Relaxed point defects in SrP3 (C2/m)

Each is one defect in a periodic cell, named by the atoms that it adds and removes. Nearby atoms may have rearranged, and its site needn't be the most stable one. Unless it was free, the lattice is the bulk crystal's, which may come from another functional.

One P vacancy (P47Sr16, charge +1), relaxed in r2SCAN:
63
Lattice="4.6398 0 10.5624 9.1984 7.3432 0.0088 -9.1984 7.3432 -0.0088" pbc="T T T"
P -6.234 5.432 0.912
P -1.703 5.528 0.917
P -1.682 9.14 0.927
P -6.328 9.182 0.945
P 2.905 9.192 0.941
P -1.716 12.852 0.928
P -1.65 1.785 1.012
P -0.533 3.662 1.019
P 2.907 5.459 0.97
P -5.139 7.329 0.995
P 4.062 7.33 1.003
P -0.534 11.009 0.98
Sr 0.725 14.546 1.794
Sr 5.268 3.641 1.888
Sr 0.697 7.337 1.866
Sr 5.299 10.984 1.881
Sr -2.966 7.334 3.386
Sr 6.208 7.337 3.434
Sr 1.641 11.021 3.407
Sr 1.54 3.57 3.496
P -1.73 3.824 4.226
P 4.031 1.862 4.342
P 3.964 5.486 4.337
P -6.349 7.354 4.306
P 2.856 7.383 4.288
P -0.605 9.2 4.346
P 4.033 9.234 4.347
P -1.768 11.071 4.305
P -0.567 5.607 4.357
P 8.636 5.575 4.365
P 4.024 12.837 4.371
P 0.513 1.871 6.074
P 0.623 5.543 6.201
P 5.154 5.543 6.222
P -3.97 5.584 6.21
P -3.976 9.171 6.203
P 5.333 9.174 6.153
P 0.598 9.251 6.206
P 6.454 11.07 6.208
P 0.659 12.828 6.206
P 6.35 3.712 6.287
P 1.78 7.405 6.268
P 10.919 7.426 6.271
Sr 3.046 10.997 7.138
Sr 2.942 3.585 7.17
Sr 7.622 7.295 7.206
Sr -1.602 7.387 7.199
Sr -0.617 3.619 8.642
Sr -5.242 7.323 8.651
Sr 3.961 7.335 8.688
Sr -0.65 11.02 8.691
P 6.327 1.801 9.635
P 5.175 3.663 9.597
P 1.736 5.477 9.613
P 10.939 5.466 9.62
P 0.59 7.347 9.577
P 9.809 7.344 9.593
P 6.353 9.141 9.627
P 1.743 9.209 9.635
P 5.204 11.006 9.565
P 6.367 12.863 9.634
P 6.334 5.526 9.671
P 10.989 9.185 9.699

One P vacancy (P47Sr16, charge -1), relaxed in r2SCAN:
63
Lattice="4.6398 0 10.5624 9.1984 7.3432 0.0088 -9.1984 7.3432 -0.0088" pbc="T T T"
P -6.241 5.439 0.92
P -1.699 5.53 0.891
P -1.694 9.143 0.95
P 2.907 9.192 0.94
P -1.72 12.852 0.94
P -1.656 1.787 1.015
P -0.537 3.671 1.023
P 2.913 5.458 0.967
P -5.133 7.33 0.987
P 4.062 7.327 1.006
P -6.324 9.178 0.953
P -0.54 11.003 0.995
Sr 0.735 14.564 1.826
Sr 5.251 3.645 1.931
Sr 0.695 7.315 1.89
Sr 5.315 11.029 1.891
Sr -2.972 7.292 3.421
Sr 1.628 11.029 3.428
Sr 6.207 7.373 3.454
Sr 1.375 3.555 3.64
P -1.764 3.913 4.176
P 3.963 5.497 4.309
P -6.367 7.367 4.34
P 2.863 7.393 4.277
P -0.637 9.244 4.306
P 4.031 9.252 4.335
P -1.733 11.136 4.296
P 4.022 1.878 4.362
P 8.653 5.646 4.409
P -0.61 5.741 4.396
P 3.99 12.853 4.354
P 0.537 1.796 6.061
P 5.369 9.185 6.123
P 0.681 5.506 6.194
P 5.139 5.549 6.211
P -4.06 5.553 6.242
P -3.928 9.167 6.203
P 0.581 9.229 6.188
P 6.44 11.124 6.155
P 0.697 12.829 6.241
P 6.356 3.732 6.277
P 1.79 7.394 6.264
P 11.008 7.403 6.359
Sr -1.586 7.297 7.13
Sr 3.042 10.94 7.126
Sr 2.963 3.534 7.159
Sr 7.649 7.289 7.168
Sr -0.609 3.592 8.562
Sr -5.234 7.284 8.665
Sr 3.967 7.32 8.663
Sr -0.644 10.999 8.669
P 6.337 1.792 9.632
P 5.182 3.656 9.596
P 1.739 5.476 9.574
P 10.932 5.455 9.63
P 0.59 7.345 9.552
P 9.808 7.336 9.589
P 6.354 9.136 9.619
P 1.753 9.201 9.631
P 5.202 10.993 9.564
P 6.378 12.84 9.63
P 6.347 5.516 9.658
P 10.997 9.169 9.691

One P vacancy (P47Sr16, charge -3), loosely relaxed in r2SCAN:
63
Lattice="4.6398 0 10.5624 9.1984 7.3432 0.0088 -9.1984 7.3432 -0.0088" pbc="T T T"
P -1.696 1.8 0.925
P 2.951 5.408 0.934
P -1.677 5.512 0.881
P -1.67 9.161 0.875
P 2.949 9.271 0.941
P -1.699 12.876 0.931
P 2.827 2.063 0.956
P -0.525 3.664 0.978
P 4.01 7.339 0.995
P -0.525 11.013 0.977
P 2.839 12.624 0.963
Sr -8.337 7.34 1.739
Sr 5.269 3.604 1.792
Sr 0.755 7.34 1.785
Sr 5.266 11.072 1.811
Sr -2.961 7.35 3.176
Sr 1.63 3.664 3.334
Sr 6.246 7.348 3.343
Sr 1.626 11.037 3.332
P -6.303 7.35 4.247
P 4.061 1.854 4.332
P -1.739 3.686 4.278
P 4.03 5.486 4.337
P 8.609 5.538 4.345
P -0.602 5.554 4.317
P 2.866 7.348 4.287
P -0.591 9.146 4.312
P 4.024 9.212 4.342
P 8.614 9.16 4.332
P -1.737 11.012 4.276
P 4.065 12.848 4.324
P 0.614 1.86 6.209
P -3.985 5.533 6.236
P 0.578 5.493 6.208
P 5.226 5.532 6.224
P -3.973 9.143 6.229
P 5.238 9.145 6.216
P 0.571 9.184 6.219
P 0.63 12.819 6.207
P 6.377 3.658 6.291
P 1.746 7.34 6.276
P 10.977 7.342 6.257
P 6.375 11.022 6.291
Sr 2.989 3.699 7.165
Sr 7.617 7.336 7.194
Sr 2.993 10.971 7.177
Sr -1.599 7.336 7.389
Sr -5.258 7.342 8.714
Sr 3.935 7.35 8.702
Sr -0.659 3.772 8.803
Sr -0.664 10.924 8.791
P 5.107 3.684 9.531
P 5.115 11.012 9.537
P 1.797 5.51 9.565
P 6.33 5.514 9.648
P 10.92 5.469 9.627
P 9.773 7.345 9.583
P 1.786 9.174 9.569
P 6.339 9.183 9.644
P 10.918 9.217 9.627
P 6.303 1.846 9.712
P 6.304 12.853 9.726
P 0.581 7.333 9.991

One P vacancy (P47Sr16, charge -2, atomic moments summing to 0.5 μB), loosely relaxed in r2SCAN:
63
Lattice="4.6398 0 10.5624 9.1984 7.3432 0.0088 -9.1984 7.3432 -0.0088" pbc="T T T"
P -1.672 1.794 0.924
P 2.847 2.134 0.925
P 2.901 5.425 0.93
P -1.695 5.52 0.894
P -1.693 9.16 0.889
P 2.909 9.262 0.937
P 2.846 12.551 0.946
P -1.675 12.887 0.933
P -0.53 3.678 0.982
P 4.009 7.339 0.994
P -0.53 11.002 0.986
Sr -8.299 7.345 1.734
Sr 5.285 3.648 1.809
Sr 0.709 7.348 1.823
Sr 5.286 11.037 1.825
Sr -2.961 7.356 3.228
Sr 1.621 3.677 3.355
Sr 6.25 7.351 3.36
Sr 1.62 11.031 3.357
P 4.055 1.861 4.338
P -1.74 3.681 4.278
P 4.024 5.489 4.335
P 8.612 5.542 4.344
P -0.607 5.553 4.327
P -6.295 7.348 4.254
P 2.859 7.349 4.288
P -0.593 9.148 4.321
P 4.02 9.212 4.344
P 8.619 9.159 4.334
P -1.737 11.015 4.275
P 4.066 12.843 4.333
P 0.62 1.856 6.207
P -3.977 5.527 6.239
P 0.585 5.489 6.207
P 5.224 5.533 6.215
P -3.964 9.146 6.226
P 5.24 9.141 6.211
P 0.577 9.184 6.219
P 0.634 12.817 6.202
P 6.38 3.667 6.286
P 1.751 7.339 6.278
P 10.983 7.341 6.259
P 6.381 11.016 6.29
Sr 2.993 3.694 7.153
Sr 7.617 7.332 7.178
Sr 2.996 10.969 7.168
Sr -1.586 7.332 7.363
Sr -5.244 7.338 8.714
Sr 3.927 7.343 8.686
Sr -0.641 10.943 8.748
Sr -0.639 3.74 8.757
P 5.089 3.707 9.534
P 5.093 10.988 9.544
P 1.775 5.52 9.584
P 6.329 5.521 9.634
P 10.922 5.473 9.647
P 9.77 7.343 9.587
P 1.776 9.162 9.579
P 6.334 9.172 9.638
P 10.921 9.211 9.644
P 6.318 1.883 9.697
P 6.324 12.805 9.716
P 0.557 7.34 9.946

One interstitial Sr atom (P48Sr17, charge +2), loosely relaxed in r2SCAN:
65
Lattice="4.6398 0 10.5624 9.1984 7.3432 0.0088 -9.1984 7.3432 -0.0088" pbc="T T T"
P -1.866 9.091 0.74
P -1.869 12.89 0.74
P -6.308 9.189 0.948
P -1.727 1.791 0.982
P -1.741 5.51 0.984
P 2.898 5.461 0.956
P -0.569 3.653 1.05
P -5.193 7.298 1.052
P 4.001 7.356 1.066
P 2.827 9.222 1.1
P 2.846 12.774 1.107
Sr 0.383 11.021 1.714
Sr 5.204 3.648 1.921
Sr 0.68 7.191 1.923
Sr 9.884 7.454 1.942
Sr 5.278 10.991 1.959
Sr 6.258 7.275 3.402
Sr -2.942 7.389 3.396
Sr 1.607 3.666 3.466
Sr 1.949 10.998 4.227
P -1.769 3.654 4.334
P 8.688 5.486 4.275
P -6.297 7.349 4.304
P 2.904 7.306 4.308
P -0.498 9.154 4.28
P -1.689 10.991 4.261
P 4.022 1.879 4.361
P 4.036 5.438 4.352
P -0.62 5.524 4.389
P 4.156 9.108 4.424
P 8.59 9.136 4.396
P 4.159 12.893 4.427
P 0.627 1.861 6.234
P 0.631 5.441 6.221
P 5.263 5.518 6.199
P -3.94 9.13 6.188
P 0.643 9.142 6.22
P 0.622 12.848 6.205
P 6.395 3.651 6.252
P -3.958 5.521 6.344
P 1.808 7.269 6.275
P 10.998 7.369 6.288
P 5.246 9.122 6.34
P 6.396 10.992 6.344
Sr 3.034 3.656 7.17
Sr -1.601 7.291 7.17
Sr 7.597 7.366 7.212
Sr 3.026 10.998 7.301
Sr -0.729 11.01 8.634
Sr -0.603 3.659 8.684
Sr 3.889 7.288 8.727
Sr -5.304 7.376 8.718
P 5.374 11.003 9.309
P 10.689 5.674 9.481
P 1.475 8.987 9.477
P 5.153 3.662 9.625
P 0.398 7.117 9.585
P 9.611 7.544 9.604
P 6.31 1.795 9.665
P 1.699 5.378 9.684
P 6.303 5.53 9.674
P 6.341 9.13 9.731
P 10.9 9.288 9.705
P 6.337 12.873 9.754
P 3.205 10.988 10.285

One interstitial Sr atom (P48Sr17, charge +1, atomic moments summing to 0.4 μB), loosely relaxed in r2SCAN:
65
Lattice="4.6398 0 10.5624 9.1984 7.3432 0.0088 -9.1984 7.3432 -0.0088" pbc="T T T"
P 7.303 5.59 0.831
P -1.889 9.062 0.791
P -1.719 1.79 0.981
P -0.571 3.655 1.042
P -1.733 5.516 0.98
P 2.891 5.463 0.957
P -5.19 7.291 1.047
P -6.31 9.181 0.955
P 4.01 7.351 1.069
P 2.827 9.214 1.087
P 2.846 12.77 1.088
Sr 0.331 11.019 1.692
Sr 5.212 3.654 1.913
Sr 0.677 7.215 1.919
Sr 9.878 7.429 1.93
Sr 5.276 10.992 1.943
Sr 6.255 7.27 3.379
Sr -2.941 7.408 3.363
Sr 1.604 3.665 3.458
Sr 1.951 11.007 4.211
P -1.771 3.654 4.333
P 8.692 5.489 4.265
P -6.287 7.344 4.302
P 2.91 7.313 4.309
P -0.493 9.171 4.267
P -1.697 10.997 4.261
P 4.021 1.881 4.361
P 4.031 5.439 4.353
P -0.622 5.527 4.385
P 4.164 9.114 4.416
P 8.589 9.136 4.389
P 4.175 12.894 4.409
P 0.627 1.855 6.235
P 0.632 5.446 6.223
P 5.253 5.521 6.209
P -3.944 9.127 6.196
P 0.63 9.152 6.227
P 0.612 12.84 6.213
P 6.385 3.653 6.266
P 1.8 7.284 6.281
P 10.991 7.359 6.29
P 5.234 9.123 6.345
P 6.386 10.992 6.349
P -3.978 5.52 6.35
Sr 3.035 3.653 7.181
Sr -1.603 7.279 7.18
Sr 7.598 7.366 7.214
Sr 3.011 10.997 7.342
Sr -0.724 11.009 8.638
Sr -0.608 3.656 8.685
Sr -5.303 7.346 8.743
Sr 3.892 7.319 8.752
P 5.4 10.986 9.263
P 10.71 5.648 9.512
P 1.494 9.012 9.496
P 5.162 3.659 9.616
P 0.402 7.138 9.572
P 9.612 7.518 9.596
P 6.313 1.788 9.665
P 1.702 5.392 9.678
P 6.304 5.531 9.668
P 6.385 9.116 9.698
P 10.899 9.271 9.703
P 6.366 12.867 9.717
P 3.223 10.998 10.312

One interstitial P atom (P49Sr16, charge +1), relaxed in r2SCAN:
65
Lattice="4.6398 0 10.5624 9.1984 7.3432 0.0088 -9.1984 7.3432 -0.0088" pbc="T T T"
P 2.805 2.083 0.791
P -1.606 1.807 0.912
P 2.909 5.517 0.941
P -1.705 5.555 0.909
P -4.813 7.972 0.852
P -1.706 9.17 0.864
P 2.332 12.269 0.861
P -1.672 12.894 0.938
P -0.521 3.713 0.95
P 4.069 7.361 1.004
P 2.89 9.22 0.963
P -0.55 10.997 0.979
P -5.357 6.106 1.629
Sr 5.297 3.674 1.875
Sr 0.661 7.361 1.859
Sr 9.963 7.369 1.945
Sr 5.377 10.916 1.959
Sr 1.622 3.741 3.407
Sr 6.264 7.338 3.414
Sr -2.987 7.359 3.384
Sr 1.607 10.944 3.492
P -1.727 3.696 4.306
P 4.029 5.493 4.322
P 2.878 7.357 4.273
P -0.623 9.148 4.331
P -1.74 11.042 4.271
P 3.993 1.888 4.36
P 8.639 5.547 4.353
P -0.603 5.574 4.358
P -6.311 7.333 4.359
P 4.045 9.216 4.365
P 8.637 9.185 4.357
P 4.083 12.826 4.523
P 0.617 1.884 6.235
P 0.626 5.501 6.207
P 5.227 5.56 6.194
P 1.785 7.356 6.249
P 5.257 9.137 6.222
P -3.975 9.174 6.198
P 0.618 9.219 6.173
P 0.626 12.83 6.223
P 6.377 3.696 6.262
P 10.958 7.362 6.331
P 6.404 11.001 6.317
P -3.942 5.526 6.384
Sr 3.008 3.698 7.137
Sr -1.586 7.376 7.117
Sr 3.018 11.004 7.105
Sr 7.619 7.354 7.173
Sr 3.981 7.327 8.642
Sr -0.622 11.051 8.634
Sr -0.637 3.663 8.668
Sr -5.289 7.395 8.671
P 0.675 7.494 9.423
P 6.3 1.888 9.498
P 5.163 3.755 9.509
P 1.879 9.316 9.488
P 5.057 10.908 9.51
P 6.195 12.792 9.503
P 1.699 5.547 9.618
P 10.942 5.504 9.65
P 6.38 5.573 9.624
P 9.793 7.378 9.594
P 6.348 9.14 9.641
P 10.937 9.251 9.68

One interstitial P atom (P49Sr16, charge +3), relaxed in r2SCAN:
65
Lattice="4.6398 0 10.5624 9.1984 7.3432 0.0088 -9.1984 7.3432 -0.0088" pbc="T T T"
P 2.802 2.128 0.788
P -4.772 8.05 0.826
P -1.608 1.818 0.922
P 2.926 5.526 0.923
P -1.741 5.573 0.904
P -1.647 9.178 0.862
P 2.849 9.199 0.915
P -1.659 12.898 0.923
P -0.541 3.738 0.956
P 4.093 7.373 0.967
P -0.513 11.021 0.977
P 2.474 12.289 0.982
P -5.352 6.288 1.78
Sr 5.325 3.665 1.873
Sr 0.647 7.329 1.865
Sr 9.961 7.366 1.928
Sr 5.335 10.908 1.859
Sr 1.633 3.739 3.387
Sr -2.972 7.333 3.404
Sr 6.255 7.34 3.378
Sr 1.56 10.885 3.489
P -1.732 3.675 4.257
P 4.021 5.494 4.327
P 2.851 7.349 4.277
P 8.642 9.165 4.326
P -1.755 11.015 4.298
P 3.995 1.858 4.368
P 8.625 5.533 4.375
P -0.613 5.558 4.37
P -6.403 7.374 4.386
P -0.639 9.122 4.38
P 4.023 9.212 4.359
P 3.905 12.782 4.564
P 0.587 1.89 6.209
P -3.916 5.535 6.219
P 0.615 5.491 6.206
P 5.211 5.544 6.19
P 5.245 9.132 6.191
P -3.99 9.153 6.203
P 0.616 9.21 6.201
P 0.653 12.814 6.196
P 6.365 3.684 6.273
P 1.785 7.344 6.255
P 6.415 10.97 6.251
P 10.942 7.385 6.364
Sr 3.022 10.989 7.135
Sr 2.991 3.693 7.157
Sr 7.602 7.326 7.162
Sr -1.583 7.377 7.152
Sr -0.614 3.622 8.615
Sr 3.968 7.295 8.646
Sr -0.618 11.044 8.64
Sr -5.253 7.37 8.713
P 0.687 7.508 9.409
P 6.281 1.918 9.519
P 5.146 3.781 9.524
P 1.912 9.328 9.511
P 5.112 10.971 9.518
P 1.666 5.544 9.627
P 10.955 5.496 9.635
P 6.383 5.593 9.632
P 9.814 7.373 9.564
P 6.335 9.143 9.6
P 6.341 12.783 9.606
P 10.963 9.246 9.668

One interstitial P atom (P49Sr16, charge -1), loosely relaxed in r2SCAN:
65
Lattice="4.6398 0 10.5624 9.1984 7.3432 0.0088 -9.1984 7.3432 -0.0088" pbc="T T T"
P 2.842 5.339 0.811
P -1.779 12.859 0.84
P -1.71 1.808 0.901
P -1.669 5.557 0.902
P 4.358 6.872 0.905
P -1.749 9.156 0.919
P 1.989 9.596 0.931
P -0.619 11.05 0.937
P -0.555 3.665 0.957
P -6.301 5.411 0.968
P -5.201 7.317 1.014
P -6.332 9.182 0.967
P 3.889 8.87 1.363
Sr 9.844 7.298 1.837
Sr 5.236 3.707 1.863
Sr 0.682 7.241 1.919
Sr -3.825 3.821 2.044
Sr 6.154 7.406 3.344
Sr 1.59 3.655 3.411
Sr -2.994 7.402 3.412
Sr 1.546 11.07 3.423
P -1.748 3.686 4.346
P 3.962 5.526 4.334
P 8.512 5.584 4.324
P -6.37 7.375 4.269
P 2.85 7.418 4.308
P -0.638 9.187 4.325
P -1.801 11.039 4.267
P 3.98 1.896 4.36
P -0.596 5.542 4.403
P 8.575 9.157 4.372
P 3.99 12.864 4.357
P 4.052 9.269 4.453
P 0.569 1.858 6.244
P 5.135 5.533 6.228
P -3.998 5.558 6.219
P -3.992 9.151 6.206
P 0.538 9.212 6.219
P 0.55 12.837 6.161
P 6.324 3.691 6.27
P 0.631 5.488 6.261
P 10.926 7.341 6.27
P 1.737 7.38 6.282
P 5.189 9.188 6.363
P 6.357 11.04 6.351
Sr 2.951 11.033 7.074
Sr 2.957 3.628 7.193
Sr -1.605 7.296 7.192
Sr 7.537 7.342 7.17
Sr -5.213 7.31 8.629
Sr -0.687 11.043 8.649
Sr 3.828 7.339 8.675
Sr 8.489 10.916 8.915
P 9.847 7.202 9.427
P 6.064 9.259 9.424
P 4.974 11.153 9.44
P 1.836 12.731 9.436
P 5.16 3.658 9.531
P 6.341 1.818 9.628
P 6.26 5.555 9.553
P 0.522 7.328 9.598
P 10.974 9.112 9.565
P 1.649 9.208 9.633
P 1.683 5.456 9.656
P 6.312 12.892 9.67

One interstitial P atom (P49Sr16, charge -3), loosely relaxed in r2SCAN:
65
Lattice="4.6398 0 10.5624 9.1984 7.3432 0.0088 -9.1984 7.3432 -0.0088" pbc="T T T"
P -1.01 11.108 0.381
P 3.145 9.191 0.798
P -1.648 5.622 0.931
P 2.942 5.556 0.89
P 4.211 7.343 0.852
P -1.912 9.159 0.894
P -6.197 9.304 0.932
P -1.741 1.887 0.968
P -0.554 3.721 1.01
P 7.288 5.698 0.973
P -5.152 7.394 1.033
P 2.197 12.236 1.203
P 0.707 10.68 1.506
Sr 0.779 0.041 1.83
Sr -4.023 3.885 1.83
Sr 0.789 7.683 1.799
Sr 5.247 3.722 1.951
Sr -2.924 7.463 3.323
Sr 6.254 7.454 3.332
Sr 1.638 3.785 3.357
Sr 1.708 11.111 4.072
P -1.738 3.683 4.203
P 8.683 9.208 4.249
P 4.069 5.537 4.334
P -0.601 5.572 4.309
P -6.252 7.35 4.262
P 2.909 7.389 4.273
P 4.089 9.229 4.337
P -1.692 11.033 4.34
P 4.032 1.91 4.383
P -5.005 5.555 4.36
P 8.58 5.602 4.439
P -0.576 9.147 4.468
P 0.639 1.854 6.175
P 0.65 5.473 6.173
P 5.268 9.109 6.208
P 6.37 3.674 6.317
P -3.958 5.478 6.33
P 5.186 5.518 6.271
P 1.819 7.316 6.286
P 11.02 7.375 6.28
P -3.967 9.145 6.251
P 0.646 9.169 6.338
P 0.657 12.852 6.278
P 6.465 10.969 6.358
Sr 7.631 7.299 7.122
Sr 3.018 3.632 7.191
Sr -1.564 7.269 7.225
Sr 3.088 10.945 7.445
Sr -0.519 3.553 8.589
Sr -5.166 7.231 8.687
Sr 3.951 7.349 8.749
Sr -0.668 10.994 8.752
P 5.609 10.85 8.932
P 9.828 7.393 9.408
P 1.888 1.842 9.538
P 6.619 8.978 9.474
P 1.657 9.105 9.537
P 5.178 3.665 9.588
P 6.333 5.527 9.602
P 10.937 5.533 9.563
P 0.46 7.305 9.609
P 6.534 12.701 9.594
P 6.317 1.787 9.708
P 1.68 5.473 9.688

One interstitial P atom (P49Sr16, charge +2, atomic moments summing to 0.5 μB), relaxed in r2SCAN:
65
Lattice="4.6398 0 10.5624 9.1984 7.3432 0.0088 -9.1984 7.3432 -0.0088" pbc="T T T"
P 2.785 2.116 0.78
P -4.792 8.043 0.828
P -1.61 1.816 0.919
P 2.922 5.522 0.929
P -1.726 5.568 0.906
P -1.665 9.175 0.863
P 2.866 9.204 0.934
P 2.434 12.288 0.944
P -1.667 12.895 0.929
P -0.535 3.729 0.951
P 4.084 7.369 0.983
P -0.526 11.013 0.977
P -5.343 6.237 1.718
Sr 5.314 3.659 1.87
Sr 0.654 7.341 1.863
Sr 9.96 7.364 1.939
Sr 5.344 10.921 1.899
Sr 1.625 3.739 3.393
Sr -2.987 7.332 3.405
Sr 6.256 7.337 3.392
Sr 1.578 10.907 3.494
P -1.73 3.685 4.28
P 4.026 5.491 4.318
P 2.866 7.351 4.273
P 8.637 9.171 4.338
P -1.751 11.028 4.281
P 3.988 1.865 4.365
P 8.631 5.538 4.361
P -0.605 5.564 4.363
P -6.359 7.342 4.379
P -0.635 9.133 4.352
P 4.036 9.212 4.357
P 3.998 12.793 4.561
P 0.602 1.882 6.217
P 0.621 5.497 6.208
P 5.214 5.548 6.189
P 5.248 9.131 6.205
P -3.987 9.161 6.201
P 0.616 9.213 6.182
P 0.63 12.816 6.213
P 6.368 3.688 6.263
P -3.923 5.521 6.319
P 1.785 7.35 6.25
P 6.415 10.975 6.286
P 10.944 7.365 6.352
Sr 2.998 3.693 7.147
Sr -1.579 7.381 7.137
Sr 3.019 10.995 7.124
Sr 7.608 7.337 7.165
Sr -0.619 3.634 8.633
Sr 3.973 7.31 8.642
Sr -0.623 11.048 8.636
Sr -5.269 7.373 8.699
P 0.686 7.513 9.414
P 6.279 1.913 9.499
P 5.144 3.778 9.511
P 1.905 9.33 9.5
P 5.097 10.948 9.516
P 10.945 5.499 9.643
P 1.675 5.55 9.626
P 6.381 5.585 9.629
P 9.803 7.377 9.575
P 6.343 9.141 9.614
P 6.294 12.787 9.574
P 10.954 9.246 9.671

One interstitial P atom (P49Sr16, charge -2, atomic moments summing to 0.4 μB), loosely relaxed in r2SCAN:
65
Lattice="4.6398 0 10.5624 9.1984 7.3432 0.0088 -9.1984 7.3432 -0.0088" pbc="T T T"
P -0.884 11.039 0.442
P 4.217 7.321 0.814
P 3.148 9.177 0.776
P 2.969 5.531 0.882
P -1.66 5.609 0.942
P 7.373 5.624 0.877
P -1.874 9.139 0.857
P -6.21 9.316 0.934
P -1.735 1.871 0.953
P -0.56 3.712 1.008
P -5.132 7.426 1.041
P 2.246 12.222 1.244
P 0.791 10.656 1.609
Sr 0.791 0.026 1.816
Sr -4.018 3.859 1.844
Sr 0.795 7.636 1.803
Sr 5.267 3.692 1.927
Sr -2.932 7.448 3.34
Sr 6.256 7.424 3.306
Sr 1.645 3.76 3.359
P -1.727 3.7 4.218
Sr 1.699 11.111 4.157
P 4.065 5.53 4.33
P -0.582 5.579 4.316
P -6.272 7.365 4.266
P 2.901 7.381 4.268
P 4.084 9.222 4.324
P 8.662 9.2 4.262
P -1.71 11.034 4.349
P 4.029 1.911 4.386
P -5.038 5.556 4.365
P 8.559 5.606 4.442
P -0.599 9.143 4.481
P 0.617 1.869 6.17
P 0.645 5.475 6.185
P 5.275 9.118 6.187
P 6.361 3.679 6.325
P -3.929 5.511 6.293
P 5.177 5.523 6.266
P 1.822 7.313 6.281
P 11.009 7.393 6.274
P -3.976 9.153 6.256
P 0.643 9.165 6.335
P 6.454 10.986 6.285
P 0.626 12.886 6.288
Sr 7.597 7.321 7.146
Sr 3.008 3.639 7.19
Sr -1.563 7.3 7.226
Sr 3.096 10.96 7.313
Sr -0.549 3.556 8.617
Sr -5.157 7.258 8.674
Sr 3.929 7.315 8.745
Sr -0.665 11.009 8.741
P 5.514 10.934 9.01
P 9.863 7.369 9.393
P 1.883 1.842 9.533
P 10.969 5.497 9.493
P 6.478 9.036 9.527
P 1.674 9.133 9.509
P 5.181 3.677 9.594
P 6.338 5.539 9.617
P 0.468 7.328 9.618
P 6.322 1.801 9.701
P 1.664 5.476 9.698
P 6.502 12.726 9.663

Sr in place of one P atom (P47Sr17, charge +1), loosely relaxed in r2SCAN:
64
Lattice="4.6398 0 10.5624 9.1984 7.3432 0.0088 -9.1984 7.3432 -0.0088" pbc="T T T"
P -1.739 1.804 0.941
P 2.882 5.445 0.942
P 2.708 2.153 0.965
P -0.61 3.69 1.007
P -1.77 5.564 0.964
P 3.992 7.335 1.008
P -1.751 9.106 0.983
P 2.866 9.225 0.958
P -0.605 10.986 1.019
P 2.693 12.527 0.952
P -1.731 12.876 0.959
Sr -4.607 7.337 1.181
Sr 9.921 7.35 1.83
Sr 5.239 3.75 1.924
Sr 0.691 7.318 1.872
Sr 5.232 10.927 1.911
Sr 1.615 3.664 3.388
Sr 6.212 7.351 3.41
Sr 1.614 11.041 3.393
Sr -2.741 7.378 3.877
P -6.316 7.35 4.245
P 4.053 1.844 4.282
P -1.724 3.672 4.299
P 2.852 7.345 4.266
P 8.604 9.139 4.344
P -1.723 11.016 4.316
P 4.074 12.863 4.276
P -0.521 5.502 4.409
P 4.006 5.476 4.361
P 8.593 5.554 4.356
P -0.497 9.195 4.44
P 3.994 9.224 4.37
P 0.617 1.853 6.197
P -3.96 5.546 6.186
P 5.208 5.527 6.234
P 10.977 7.341 6.25
P -3.974 9.144 6.187
P 5.225 9.152 6.218
P 0.631 12.815 6.185
P 6.372 3.678 6.302
P 0.626 5.487 6.292
P 1.822 7.335 6.278
P 0.647 9.201 6.323
P 6.383 11.008 6.284
Sr 2.992 3.651 7.14
Sr 3.007 11.036 7.142
Sr 7.617 7.328 7.17
Sr -1.618 7.355 7.348
Sr 3.997 7.345 8.613
Sr -5.286 7.357 8.682
Sr -0.711 3.69 8.751
Sr -0.702 11.014 8.783
P 0.931 7.344 8.979
P 5.032 3.743 9.551
P 1.781 5.444 9.619
P 9.733 7.341 9.603
P 1.796 9.235 9.629
P 5.023 10.94 9.556
P 6.22 1.901 9.709
P 6.276 5.549 9.669
P 10.91 5.487 9.661
P 6.29 9.141 9.667
P 10.883 9.215 9.661
P 6.203 12.783 9.705

Sr in place of one P atom (P47Sr17, charge +3), loosely relaxed in r2SCAN:
64
Lattice="4.6398 0 10.5624 9.1984 7.3432 0.0088 -9.1984 7.3432 -0.0088" pbc="T T T"
P -1.715 1.806 0.917
P 2.707 2.272 0.945
P 2.827 5.45 0.931
P -1.777 5.593 0.941
P -1.766 9.088 0.943
P 2.837 9.208 0.929
P 2.704 12.423 0.934
P -1.703 12.863 0.944
P -0.618 3.712 1.009
P 4.025 7.333 0.988
P -0.597 10.959 1.015
Sr -4.669 7.335 1.108
Sr 9.918 7.344 1.841
Sr 5.276 3.76 1.933
Sr 0.646 7.349 1.908
Sr 5.253 10.918 1.912
Sr 1.604 3.675 3.41
Sr 6.222 7.348 3.388
Sr 1.618 11.029 3.416
Sr -2.752 7.392 3.807
P -6.29 7.359 4.222
P 4.065 1.861 4.291
P -1.722 3.673 4.289
P 3.996 5.479 4.348
P 8.611 5.57 4.345
P 2.863 7.355 4.259
P 8.605 9.137 4.332
P -1.714 11.028 4.307
P 4.086 12.865 4.27
P -0.539 5.516 4.422
P -0.513 9.201 4.437
P 4.01 9.231 4.366
P 0.62 1.853 6.171
P -3.953 5.549 6.171
P 5.218 5.544 6.191
P 10.998 7.352 6.218
P -3.948 9.152 6.182
P 5.238 9.153 6.197
P 0.653 12.825 6.157
P 6.384 3.696 6.281
P 0.643 5.48 6.272
P 1.817 7.343 6.26
P 0.662 9.219 6.289
P 6.387 11.012 6.266
Sr 3.004 3.629 7.112
Sr 7.628 7.328 7.144
Sr 3.022 11.053 7.123
Sr -1.603 7.351 7.289
Sr 4.004 7.349 8.579
Sr -0.678 3.671 8.683
Sr -5.261 7.352 8.675
Sr -0.653 11.027 8.685
P 0.937 7.339 8.905
P 4.991 3.782 9.556
P 1.761 5.457 9.607
P 9.744 7.329 9.578
P 6.312 9.13 9.649
P 1.769 9.225 9.603
P 10.89 9.204 9.644
P 5.004 10.905 9.554
P 6.257 1.989 9.691
P 6.303 5.548 9.657
P 10.921 5.477 9.659
P 6.236 12.717 9.689
